Relaxed structures: amorphous Al60Zr29Lu11 oxide

A learned potential made each cell by melting and quenching, and DFT then relaxed it at 0 K.

A cell of the glass, with its volume free (Al22Lu4O61Zr11), relaxed in r2SCAN+rVV10:
98
Lattice="10.5661 0 0 0 10.5661 0 0 0 10.5661" pbc="T T T"
O 0.754 1.255 0.065
Al 1.546 2.891 0.075
Zr 4.646 10.268 0.244
O 0.04 7.15 0.334
O 1.394 4.563 0.856
Zr 10.034 5.044 1.056
O 2.811 7.088 1.097
O 0.529 9.429 1.139
Lu 7.508 10.428 1.114
O 4.193 4.924 1.208
Lu 4.859 2.841 1.252
O 2.647 2.218 1.402
O 7.163 5.746 1.444
O 3.022 9.785 1.46
O 5.669 8.885 1.78
Zr 1.54 0.557 1.875
O 5.322 0.795 1.887
Al 10.156 8.076 1.899
O 9.072 3.784 2.096
O 8.588 8.879 2.126
Al 3.566 6.095 2.367
Al 7.548 4.448 2.637
O 9.79 6.406 2.601
O 6.424 3.137 2.746
Lu 6.819 7.453 2.85
O 7.799 0.648 3.139
O 0.123 0.72 3.298
O 4.899 6.522 3.387
Lu 4.51 9.777 3.405
O 0.115 8.455 3.632
O 2.571 5.514 3.669
Al 6.744 1.848 3.915
O 7.591 5.477 4.08
O 2.923 8.374 4.148
Zr 9.099 10.027 4.083
O 2.631 0.526 4.171
O 4.253 3.013 4.442
Al 2.922 4.119 4.633
O 8.194 8.162 4.583
Zr 9.688 6.643 4.689
O 5.622 0.751 4.839
Al 0.994 1.103 4.816
O 5.674 8.479 4.764
Al 1.365 8.635 4.886
O 1.73 2.846 5.06
O 9.939 4.711 5.136
O 7.627 2.653 5.243
Zr 3.951 6.914 5.179
O 0.428 10.008 5.615
Zr 3.812 1.504 5.679
O 10.183 1.827 5.687
O 8.155 0.058 5.786
O 0.743 7.26 5.852
Al 6.962 7.738 5.901
Al 0.241 3.444 5.975
Zr 7.828 4.541 5.952
O 3.215 5.099 6.108
O 8.28 6.516 6.387
O 5.626 6.567 6.365
Al 6.438 10.513 6.476
Al 8.664 1.631 6.665
O 2.916 8.164 6.811
O 4.698 10.55 6.968
O 2.178 0.484 7.09
O 6.801 8.887 7.241
O 4.099 2.742 7.307
O 9.164 3.531 7.278
O 1.147 3.991 7.396
Al 0.519 10.419 7.416
O 7.011 1.387 7.535
O 6.503 4.31 7.51
Al 1.34 7.372 7.584
Al 3.294 9.726 7.612
Al 2.951 4.081 7.657
Al 5.588 5.759 7.886
O 9.848 0.934 8.072
O 10.545 6.212 8.198
Al 10.247 4.443 8.388
O 0.766 8.927 8.362
O 4.099 5.222 8.537
Zr 5.772 2.584 8.556
Al 6.992 8.416 8.923
O 2.202 6.934 9.133
O 6.378 6.677 9.193
O 2.626 3.553 9.432
Al 9.611 7.056 9.423
O 3.298 9.531 9.375
O 8.588 8.384 9.487
Al 9.795 1.617 9.733
O 10.398 3.369 9.807
O 8.806 5.451 9.864
O 6.257 9.648 9.887
O 4.795 1.562 9.976
O 6.226 3.837 10.143
Zr 2.97 5.431 10.255
Al 7.057 5.384 10.301
O 8.319 1.316 10.499
Zr 1.871 8.484 10.491

A cell of the glass, with its volume free (Al22Lu4O61Zr11), relaxed in r2SCAN+rVV10:
98
Lattice="10.3836 0 0 0 10.3836 0 0 0 10.3836" pbc="T T T"
Al 4.853 5.808 0.015
O 5.921 2.15 0.2
Al 3.92 8.852 0.494
O 3.455 2.083 0.595
O 3.308 4.836 0.632
Zr 7.081 0.585 0.81
Al 0.821 0.157 1.097
Lu 9.708 3.264 1.095
O 1.652 6.968 1.238
O 8.556 7.425 1.46
O 2.544 10.127 1.493
Zr 6.361 3.656 1.601
O 5.593 5.754 1.792
Al 2.164 5.411 1.94
O 0.132 1.425 2.046
O 0.287 9.077 1.982
O 7.802 2.237 2.097
O 8.057 4.772 2.119
O 3.755 8.111 2.117
O 0.624 4.605 2.214
Al 7.178 6.52 2.249
Al 2.003 8.481 2.344
O 5.426 0.522 2.416
O 8.016 10.056 2.513
Zr 3.623 1.5 2.64
O 6.25 8.033 2.773
O 5.049 3.14 3.002
Zr 9.118 8.362 3.244
Al 4.731 7.127 3.29
O 3.124 5.933 3.407
Zr 8.893 1.283 3.59
O 2.637 3.13 3.673
Zr 9.512 5.093 3.78
O 8.074 6.642 3.797
O 0.107 6.911 3.864
Zr 6.104 9.77 3.975
O 9.884 2.92 4.112
O 1.982 8.499 4.129
O 3.176 0.499 4.293
Zr 4.267 4.335 4.538
O 5.545 5.847 4.453
Al 1.183 3.073 4.696
O 9.905 10.001 4.724
O 7.345 1.132 4.822
O 4.763 8.281 4.832
O 7.682 8.835 4.93
O 0.852 4.775 5.058
Zr 1.786 6.594 5.072
O 8.327 4.773 5.352
Zr 1.586 10.053 5.394
O 1.557 1.764 5.813
Lu 7.126 6.675 5.84
O 5.388 0.175 5.935
O 4.834 3.214 6.052
O 3.16 5.419 6.141
Al 8.867 9.424 6.157
Al 4.651 9.011 6.441
Al 6.754 1.199 6.623
O 1.222 7.551 6.688
Lu 3.608 1.559 6.769
O 8.849 7.817 6.817
O 3.009 9.605 6.842
Al 8.632 4.064 6.913
O 7.493 2.709 7.17
O 8.151 0.198 7.253
O 0.46 10.107 7.302
O 9.833 5.389 7.512
O 5.783 8.286 7.531
O 7.254 5.168 7.597
Al 10.186 7.079 7.587
O 9.997 2.992 7.711
Al 3.084 5.197 7.876
O 5.429 1.503 8.095
Lu 5.69 3.687 8.054
Zr 9.567 1.159 8.437
O 3.268 3.457 8.371
Al 1.861 9.914 8.544
O 4.555 5.645 8.621
O 3.007 0.845 8.751
Al 0.185 4.38 8.794
O 1.64 5.689 8.859
Al 6.212 8.397 9.238
Al 7.701 5.416 9.277
O 10.245 7.645 9.333
O 7.509 7.1 9.415
O 2.535 8.557 9.589
O 0.559 0.157 9.746
Al 4.515 1.21 9.667
O 9.142 4.662 9.869
Al 1.487 7.163 9.897
O 0.962 3.301 10.005
O 7.672 9.421 9.955
O 8.625 1.582 10.121
Al 2.69 3.368 10.08
O 6.313 4.649 10.088
Al 8.75 8.03 10.223
O 5.154 10.006 10.201
O 5.019 7.565 10.276

A cell of the glass, with its volume free (Al24Lu4O64Zr11), relaxed in r2SCAN+rVV10:
103
Lattice="10.6892 0 0 0 10.6892 0 0 0 10.6892" pbc="T T T"
O 7.066 2.845 0.196
O 10.032 3.935 0.174
O 4.8 9.192 0.33
Al 8.244 4.154 0.476
O 9.028 8.458 0.69
O 4.792 1.251 0.82
Zr 3.137 2.475 0.856
Al 0.32 5.231 0.944
O 3.409 4.588 0.983
Al 5.944 5.918 1.371
O 0.522 10.39 1.527
O 1.902 7.898 1.567
O 6.767 7.447 1.672
Zr 9.098 10.305 1.748
O 7.312 4.901 1.823
Al 5.801 8.958 1.754
O 6.905 10.286 1.793
O 9.776 6.087 1.852
Al 8.553 7.353 1.912
O 1.661 2.079 2.001
Zr 6.257 1.533 2.215
O 8.34 1.548 2.183
O 1.19 4.953 2.496
O 4.226 2.993 2.704
O 4.913 5.851 2.781
Zr 3.208 4.761 3.129
O 4.811 8.659 3.141
O 8.856 8.653 3.078
Al 1.951 8.082 3.256
Zr 1.221 0.7 3.371
O 9.383 3.826 3.453
Al 10.35 5.282 3.506
O 9.93 0.229 3.622
O 5.176 0.505 3.697
O 2.452 9.699 3.824
O 6.753 2.74 3.925
O 2.927 6.779 4.017
Zr 8.911 1.99 4.11
Lu 7.404 4.827 4.107
Al 4.726 7.158 4.084
O 9.007 6.284 4.268
O 0.553 7.768 4.412
Al 4.19 9.9 4.427
Al 9.448 7.959 4.536
O 2.576 1.508 4.608
Lu 4.59 2.228 4.846
O 6.226 6.561 4.897
O 0.184 1.925 5.126
O 3.943 4.379 5.086
O 0.569 5.102 5.119
O 4.611 8.413 5.525
Al 1.104 6.658 5.748
O 8.159 1.056 5.754
O 8.447 8.636 5.795
O 8.548 3.589 5.948
O 3.892 0.059 6.23
Zr 0 3.517 6.366
Zr 6.529 7.829 6.446
Al 8.279 10.227 6.534
Lu 1.824 1.032 6.581
O 5.795 1.814 6.563
Al 3.205 4.679 6.677
O 2.541 6.347 6.713
Al 7.44 2.445 6.797
O 2.085 3.321 6.794
O 0.025 7.218 7.047
O 1.452 9.565 7.033
O 6.614 9.856 7.026
Lu 3.253 8.43 7.247
O 7.621 6.233 7.301
Al 5.261 0.29 7.415
O 9.622 10.229 7.671
O 5.162 7.179 7.849
O 0.091 2 7.855
Al 0.087 8.864 7.974
O 6.619 3.642 8.129
O 10.482 4.468 8.25
O 4.125 4.744 8.238
O 8.084 1.725 8.335
Zr 9.336 6.129 8.354
O 4.387 9.662 8.611
Zr 6.199 5.491 8.663
Al 9.504 0.854 8.894
O 9.453 8.005 8.921
O 5.406 1.109 9.053
Al 6.699 2.259 9.304
Al 0.331 3.076 9.438
Al 5.011 8.153 9.542
O 6.781 8.153 9.457
O 3.169 7.474 9.556
O 0.954 9.205 9.669
O 8.007 5.393 9.83
O 1.997 3.506 9.92
Zr 3.064 5.34 9.863
Al 8.272 8.885 9.889
O 0.024 1.396 10.127
Al 4.404 0.065 10.163
O 8.644 10.581 10.175
O 2.71 0.661 10.327
O 1.095 6.159 10.327
O 5.205 6.013 10.435
Al 1.084 0.072 10.603
Al 1.7 7.861 10.571

A cell of the glass, with its volume free (Al22Lu4O61Zr11), relaxed in r2SCAN+rVV10:
98
Lattice="10.571 0 0 0 10.571 0 0 0 10.571" pbc="T T T"
Zr 8.787 7.269 0.033
Al 0.807 2.377 0.064
O 1.379 6.252 0.1
Al 8.788 4.087 0.249
O 6.705 6.176 0.336
Al 2.834 4.994 0.402
O 4.258 3.64 0.497
O 5.878 9.104 0.467
O 3.758 6.795 0.623
Al 5.443 7.374 0.711
Zr 1.709 8.086 0.762
O 3.113 9.725 0.802
O 0.967 0.852 0.921
O 1.468 3.768 0.88
Al 4.743 10.354 1.079
O 10.36 8.023 1.359
O 8.649 4.794 1.808
O 8.016 7.398 1.965
Al 7.089 5.767 2.16
O 6.055 4.249 2.305
O 3.144 4.965 2.289
Al 0.012 0.802 2.431
Al 4.397 3.652 2.356
O 5.441 7.079 2.493
O 8.862 0.281 2.619
O 5.308 0.516 2.595
O 3.065 2.385 2.741
Al 1.702 3.555 2.664
Al 3.719 6.605 2.731
O 2.411 7.83 2.701
O 0.211 2.505 2.926
Zr 9.158 8.697 3.004
O 0.507 9.876 3.299
Lu 9.58 4.187 3.658
Zr 7.166 0.594 3.843
O 7.761 2.692 3.925
Al 1.813 8.932 3.941
O 7.265 9.184 3.91
O 1.164 4.742 3.953
O 7.241 5.619 4.017
Al 6.49 3.984 4.069
Zr 3.917 1.156 4.182
O 4.772 3.409 4.218
O 3.858 6.428 4.52
O 9.556 7.494 4.507
O 3.021 9.991 4.637
Lu 6.064 7.49 4.651
O 5.656 1.171 5.185
O 1.568 7.871 5.312
Zr 2.075 5.887 5.406
O 9.569 3.526 5.615
O 8.38 0.828 5.691
O 3.156 1.964 5.934
Al 8.088 2.59 5.882
O 6.685 3.725 5.916
O 4.929 8.483 6.25
Zr 4.853 3.123 6.403
O 7.369 7.747 6.372
O 0.618 1.232 6.487
Zr 9.337 7.337 6.504
O 3.22 4.495 6.602
O 0.267 5.778 6.6
Lu 2.961 8.831 6.706
Al 9.699 0.372 6.757
O 10.012 9.237 7.021
Al 9.583 4.249 7.181
O 8.464 5.584 7.279
Zr 1.771 2.41 7.39
O 2.524 6.803 7.556
Al 6.122 8.125 7.588
O 8.461 2.807 7.701
O 4.994 1.801 7.95
Al 3.852 5.56 8.029
O 0.472 3.837 8.142
O 5.189 6.71 8.195
O 5.192 4.214 8.297
O 6.021 9.716 8.368
O 3.116 10.196 8.388
O 9.551 0.524 8.529
Al 4.714 0.233 8.601
Lu 6.95 5.505 8.745
Zr 0.912 5.856 8.709
O 10.204 7.514 8.779
Al 10.095 9.369 8.923
O 7.39 7.756 9.04
Al 8.543 1.823 9.19
O 2.749 4.847 9.2
O 1.856 1.751 9.319
Zr 5.503 2.735 9.798
O 9.328 5.413 9.815
O 1.095 9.368 9.767
Al 7.13 9.7 9.784
O 7.118 0.996 9.853
O 7.286 3.628 10.013
Al 2.237 0.121 10.064
O 8.817 9.34 10.234
O 4.533 0.894 10.284
O 9.643 2.609 10.404

A cell of the glass, with its volume free (Al23Lu5O64Zr11), relaxed in r2SCAN+rVV10:
103
Lattice="10.5927 0 0 0 10.5927 0 0 0 10.5927" pbc="T T T"
Al 0.413 9.343 0.142
O 7.992 2.003 0.201
O 2.607 2.657 0.412
Al 8.934 3.463 0.593
O 3.334 10.397 0.588
O 4.323 7.788 0.927
O 9.174 9.44 0.857
Zr 8.655 6.509 1.174
Zr 7.67 0.224 1.257
O 5.771 1.053 1.257
O 7.595 4.66 1.341
O 1.705 8.563 1.276
O 0.747 0.277 1.443
Al 5.859 4.782 1.384
Al 1.374 6.829 1.395
Zr 1.012 2.396 1.762
O 4.658 3.621 1.879
O 10.43 6.229 2.047
O 9.726 3.384 2.227
Al 2.405 10.084 2.292
O 6.793 9.334 2.474
O 5.3 5.93 2.665
O 2.43 6.26 2.661
Zr 5.278 7.999 2.703
O 8.75 0.946 2.837
O 2.968 1.206 2.857
Zr 4.947 1.716 2.868
O 7.691 6.891 2.971
Al 10.387 0.117 3.083
O 1.906 3.76 3.104
O 3.72 9.157 3.26
Zr 3.633 4.918 3.397
O 0.375 1.723 3.683
Al 8.716 2.646 3.687
O 9.673 9.145 3.71
O 6.834 2.655 3.772
Lu 0.289 5.126 3.835
O 1.354 9.944 3.768
Zr 7.777 8.862 4.235
O 4.223 3.154 4.419
O 8.875 4.528 4.35
Al 7.652 5.767 4.391
O 5.292 0.483 4.622
O 5.734 8.257 4.647
O 0.526 7.053 4.828
Lu 2.169 2.132 4.852
Al 0.485 8.887 4.887
Al 5.869 3.326 5.085
O 6.203 5.04 5.168
O 3.197 5.784 5.337
Zr 4.012 9.508 5.309
O 9.035 2.24 5.441
O 8.112 7.14 5.439
O 7.824 10.441 5.437
O 0.889 3.956 5.757
Al 1.912 6.907 5.894
O 2.078 8.65 5.973
Al 6.462 0.748 6.104
O 10.358 10.013 6.181
O 2.963 0.482 6.276
Al 9.171 0.749 6.476
O 5.687 2.339 6.522
Al 9.956 3.368 6.471
Lu 4.993 6.005 6.733
O 2.969 2.89 6.788
O 4.506 8.067 6.772
Al 8.024 7.189 7.148
Al 4.09 1.629 7.242
Al 2.2 4.419 7.153
O 5.249 10.542 7.175
O 1.43 6.133 7.365
O 7.732 1.034 7.547
O 10.378 1.906 7.507
O 9.334 4.617 7.528
Lu 1.329 10.066 7.704
O 7.236 8.635 7.764
O 6.927 6.007 7.854
Al 5.529 8.983 7.881
O 3.72 5.032 8.036
O 9.46 7.34 8.085
Al 7.957 4.775 8.605
O 1.308 4 8.694
O 1.926 1.117 8.988
O 4.535 1.68 9.043
Al 0.668 2.362 8.999
O 6.894 3.529 9.008
Zr 0.201 5.99 8.982
Zr 6.694 1.617 9.178
O 10.21 10.022 9.181
O 4.738 8.425 9.308
O 1.867 8.844 9.39
Zr 8.608 8.876 9.44
O 7.126 10.256 9.888
Lu 3.261 4.505 10.029
O 9.107 5.032 10.061
Al 3.226 1.237 10.179
Al 5.513 7.194 10.307
O 10.167 7.502 10.427
O 5.192 5.484 10.492
O 1.748 5.958 10.482
Al 3.259 8.778 10.455
O 10.503 2.699 10.554
O 7.238 7.446 10.569

A cell of the glass, with its volume free (Al24Lu4O64Zr11), relaxed in r2SCAN+rVV10:
103
Lattice="10.5699 0 0 0 10.5699 0 0 0 10.5699" pbc="T T T"
O 8.979 1.617 0.015
O 8.132 9.575 0.101
O 3.52 7.589 0.178
O 5.451 1.131 0.421
O 7.181 6.097 0.41
Al 3.051 9.273 0.364
Zr 10.117 10.234 0.45
Zr 5.155 3.243 0.623
O 8.867 4.214 0.71
O 3.154 3.996 0.917
O 1.191 6.265 0.928
Al 10.288 5.351 0.977
O 1.447 9.344 1.071
Al 9.609 2.668 1.341
O 6.023 8.772 1.396
O 2.548 1.824 1.654
O 0.517 3.737 1.654
Al 7.782 8.992 1.801
O 3.943 9.86 1.806
Al 5.704 0.079 1.898
O 10.381 1.081 1.955
O 9.58 8.896 2.021
O 6.248 3.444 2.203
Lu 7.373 5.348 2.346
Al 2.326 3.571 2.534
O 7.444 0.113 2.551
O 5.291 6.338 2.601
Al 3.28 0.664 2.715
O 9.591 5.798 2.706
Al 4.804 8.094 2.686
Al 1.703 8.862 2.731
O 8.953 2.935 3.032
O 7.734 7.601 3.015
O 4.893 1.206 3.082
O 3.089 7.826 3.082
Al 9.587 7.573 3.248
O 3.951 3.764 3.41
Al 0.6 1.079 3.504
O 1.676 5.11 3.494
Al 8.231 1.361 3.623
O 0.741 7.73 3.596
O 1.911 10.461 3.57
O 1.29 2.632 3.897
Al 5.437 2.734 3.939
Zr 10.481 4.183 3.891
Al 4.714 5.281 3.893
O 5.546 9.025 3.964
Al 2.157 6.685 4.157
O 9.753 0.842 4.504
O 6.985 2.026 4.631
O 6.204 4.519 4.559
O 3.758 6.211 4.993
O 9.248 7.979 4.96
Zr 7.145 8.467 4.96
O 4.538 2.244 5.528
O 9.419 4.487 5.608
O 7.854 10.216 5.713
O 1.494 6.909 5.829
O 7.072 6.589 5.916
Al 9.481 0.159 6.102
Al 0.03 7.865 6.076
Zr 7.486 4.576 6.193
Lu 6.206 0.986 6.404
O 1.989 4.289 6.538
O 0.222 9.607 6.526
O 5.986 8.815 6.705
Zr 3.291 2.821 6.943
Zr 3.181 6.256 6.986
O 6.659 3.064 7.322
O 9.322 1.273 7.42
O 4.401 4.567 7.352
O 9.952 6.926 7.416
O 4.491 0.335 7.54
Al 6.548 7.206 7.483
O 2.791 8.779 7.579
O 1.933 1.514 7.693
Al 4.528 9.084 7.716
Lu 0.306 4.927 7.772
O 4.821 7.176 8.053
O 6.931 5.559 8.227
Zr 1.452 10.194 8.172
O 8.981 4.071 8.446
O 1.939 6.227 8.536
O 6.841 0.682 8.611
Al 5.652 4.266 8.563
O 7.723 8.08 8.597
Zr 8.289 2.204 8.813
Al 9.493 7.62 8.942
O 4.145 2.464 9.167
Al 4.833 0.664 9.304
O 10.482 9.054 9.257
Al 7.139 9.641 9.251
O 5.389 9.333 9.381
O 1.401 3.894 9.468
O 3.134 0.019 9.772
O 0.762 0.844 9.85
O 6.739 3.527 9.846
Al 8.094 5.032 9.821
O 4.768 5.1 9.978
O 9.587 6.188 9.963
Zr 2.18 2.206 10.134
Lu 5.548 7.187 10.273
Zr 2.601 5.681 10.366
